Relaxed structures from a DFT study of the Σ19 (331)[1-10] symmetric tilt grain boundary in fluorite NiSi2

They can include metastable forms and reference structures, such as a clean host or a free molecule. Learned potentials proposed many of the starting structures, and made any amorphous part.

One form of the boundary (20 Ni and 40 Si atoms), relaxed in r2SCAN:
60
Lattice="3.8085 0 0 -1.9043 8.3005 0 0 0 25.1002" pbc="T T T"
Si 2.856 0.21 0.339
Ni -0.952 7.194 0.651
Si 0.952 5.879 0.976
Si 0.952 3.294 1.598
Ni 2.856 1.98 1.848
Si 0.952 0.679 2.132
Si -0.952 6.315 2.844
Ni 0.952 5.003 3.135
Si 2.856 3.717 3.515
Si 2.856 1.146 3.992
Ni -0.952 8.147 4.245
Si 0.952 6.815 4.537
Si 0.952 1.591 5.691
Ni 2.856 2.846 5.691
Si 0.952 4.236 5.691
Si 0.952 6.815 6.844
Ni -0.952 8.147 7.136
Si 2.856 1.146 7.389
Si 2.856 3.717 7.866
Ni 0.952 5.003 8.246
Si -0.952 6.315 8.537
Si 0.952 0.679 9.249
Ni 2.856 1.98 9.533
Si 0.952 3.294 9.783
Si 0.952 5.879 10.405
Ni -0.952 7.194 10.73
Si 2.856 0.21 11.042
Si 2.856 2.858 11.667
Ni 0.952 4.15 11.966
Si -0.952 5.443 12.265
Si -0.952 8.09 12.889
Ni 2.856 1.106 13.201
Si 0.952 2.421 13.526
Si 0.952 5.006 14.148
Ni -0.952 6.321 14.398
Si 0.952 7.621 14.682
Si 2.856 1.986 15.394
Ni 0.952 3.298 15.685
Si -0.952 4.584 16.065
Si -0.952 7.155 16.542
Ni 2.856 0.153 16.795
Si 0.952 1.486 17.087
Si 0.952 4.064 18.241
Ni -0.952 5.454 18.241
Si 0.952 6.709 18.241
Si 0.952 1.486 19.395
Ni 2.856 0.153 19.687
Si -0.952 7.155 19.939
Si -0.952 4.584 20.416
Ni 0.952 3.298 20.796
Si 2.856 1.986 21.087
Si 0.952 7.621 21.8
Ni -0.952 6.321 22.083
Si 0.952 5.006 22.333
Si 0.952 2.421 22.955
Ni 2.856 1.106 23.28
Si -0.952 8.09 23.592
Si -0.952 5.443 24.217
Ni 0.952 4.15 24.516
Si 2.856 2.858 24.815

One form of the boundary (20 Ni and 40 Si atoms), relaxed in r2SCAN:
60
Lattice="3.8085 0 0 -1.9043 8.3005 0 0 0 25.327" pbc="T T T"
Ni 1.904 5.068 0.279
Si 0 3.759 0.561
Si 0 1.098 1.18
Ni 0 8.081 1.448
Si 1.904 6.803 1.801
Si 1.904 4.18 2.419
Ni 0 2.87 2.711
Si 1.904 1.557 2.972
Si 0 7.228 3.627
Ni 1.904 5.911 3.976
Si 0 4.601 4.273
Ni 1.904 0.668 5.043
Si 0 2.071 4.999
Si 1.904 7.739 5.499
Si 1.904 5.014 6.095
Ni 1.904 2.533 6.592
Si 0 3.526 7.138
Si 1.904 0.174 7.351
Ni 1.904 7.026 7.742
Si 0 5.805 7.781
Si 1.904 2.739 8.873
Ni 0 4.128 9.37
Si 1.904 5.463 9.576
Si 1.904 8.037 9.939
Ni 1.904 1.032 10.433
Si 0 2.309 10.739
Si 0 5.008 11.448
Ni 1.904 6.318 11.72
Si 0 7.633 11.928
Si 1.904 1.927 12.55
Ni 0 3.232 12.943
Si 1.904 4.541 13.224
Si 1.904 7.203 13.844
Ni 1.904 0.219 14.111
Si 0 1.498 14.465
Si 0 4.12 15.083
Ni 1.904 5.431 15.375
Si 0 6.744 15.635
Si 1.904 1.073 16.29
Ni 0 2.389 16.639
Si 1.904 3.699 16.936
Si 1.904 6.23 17.663
Ni 0 7.632 17.706
Si 0 0.561 18.162
Si 0 3.287 18.758
Ni 0 5.768 19.256
Si 1.904 4.775 19.802
Si 0 8.127 20.015
Ni 0 1.275 20.405
Si 1.904 2.496 20.445
Si 0 5.561 21.536
Ni 1.904 4.172 22.033
Si 0 2.837 22.239
Si 0 0.264 22.602
Ni 0 7.269 23.096
Si 1.904 5.992 23.402
Si 1.904 3.292 24.111
Ni 0 1.982 24.384
Si 1.904 0.668 24.592
Si 0 6.374 25.213

The cleaved cell (20 Ni and 40 Si atoms), relaxed in r2SCAN:
60
Lattice="3.8085 0 0 -1.9043 8.3005 0 0 0 38.1002" pbc="T T F"
Si 0.954 1.628 7.02
Ni 2.859 2.911 7.352
Si 0.954 4.237 7.562
Si 0.954 6.653 8.095
Ni -0.95 8.009 8.425
Si 2.859 1.041 8.665
Si 2.859 3.74 9.399
Ni 0.954 5.015 9.836
Si -0.95 6.336 9.977
Si 0.954 0.604 10.551
Ni 2.859 1.917 10.888
Si 0.954 3.223 11.241
Si 0.954 5.899 11.906
Ni -0.95 7.217 12.182
Si 2.859 0.215 12.461
Si 2.859 2.811 13.053
Ni 0.954 4.106 13.409
Si -0.95 5.422 13.682
Si -0.95 8.087 14.323
Ni 2.859 1.107 14.634
Si 0.954 2.405 14.988
Si 0.954 4.97 15.582
Ni -0.95 6.287 15.819
Si 0.954 7.597 16.094
Si 2.859 1.968 16.828
Ni 0.954 3.282 17.163
Si -0.95 4.571 17.511
Si -0.95 7.129 17.965
Ni 2.859 0.124 18.207
Si 0.954 1.441 18.526
Si 0.954 4.064 19.598
Ni -0.95 5.451 19.681
Si 0.954 6.704 19.676
Si 0.954 1.522 20.832
Ni 2.859 0.172 21.089
Si -0.95 7.174 21.364
Si -0.95 4.605 21.867
Ni 0.954 3.309 22.262
Si 2.859 1.998 22.51
Si 0.954 7.658 23.218
Ni -0.95 6.368 23.518
Si 0.954 5.047 23.762
Si 0.954 2.455 24.411
Ni 2.859 1.131 24.69
Si -0.95 8.119 25.048
Si -0.95 5.496 25.661
Ni 0.954 4.212 25.947
Si 2.859 2.905 26.207
Si 2.859 0.233 26.868
Ni -0.95 7.231 27.211
Si 0.954 5.91 27.552
Si 0.954 3.336 28.137
Ni 2.859 2.016 28.275
Si 0.954 0.743 28.711
Si -0.95 6.351 29.438
Ni 0.954 5.018 29.68
Si 2.859 3.658 30.013
Si 2.859 1.242 30.547
Ni -0.95 8.217 30.756
Si 0.954 6.933 31.08
